Relaxed surfaces of SrMg2N2 (P-3m1)

Miller indices refer to the conventional cell with roughly a = 3.6 Å, c = 6.3 Å. A slab's termination, or an adsorbate's site, needn't be the most stable one. Unless it was free, the lattice is the bulk crystal's, which may come from another functional.

A (01-11) slab with H added as an adsorbate (HMg12N12Sr6, net moment 0.8 μB), relaxed in r2SCAN with the first 18 atoms held:
31
Lattice="7.2233 0 0 -1.8058 7.0743 0 0 0 22.6792" pbc="T T F"
Mg 1.806 3.999 6.663
Mg 5.417 3.999 6.663
Sr 0 0.068 7.133
Sr 3.612 0.068 7.133
N 0 4.933 7.155
N 3.612 4.933 7.155
N 1.806 2.047 7.56
N 5.417 2.047 7.56
Mg 0 2.974 8.23
Mg 3.612 2.974 8.23
Mg 0 5.455 9.235
Mg 3.612 5.455 9.235
N 1.806 6.4 9.859
N 5.417 6.4 9.859
Sr 1.806 1.383 10.09
Sr 5.417 1.383 10.09
N 0 3.44 10.32
N 3.612 3.44 10.32
Mg 1.798 4.378 10.939
Mg 5.423 4.372 10.911
Mg 1.867 6.824 11.967
Mg 5.374 6.797 11.955
N 1.805 0.676 12.604
N 5.437 0.728 12.626
N 1.84 4.915 13.008
N 5.408 4.884 13.004
Sr -0.095 2.705 13.078
Sr 3.649 2.852 13.059
H 1.822 0.889 13.619
Mg 0.015 5.707 13.648
Mg 3.619 5.904 13.658
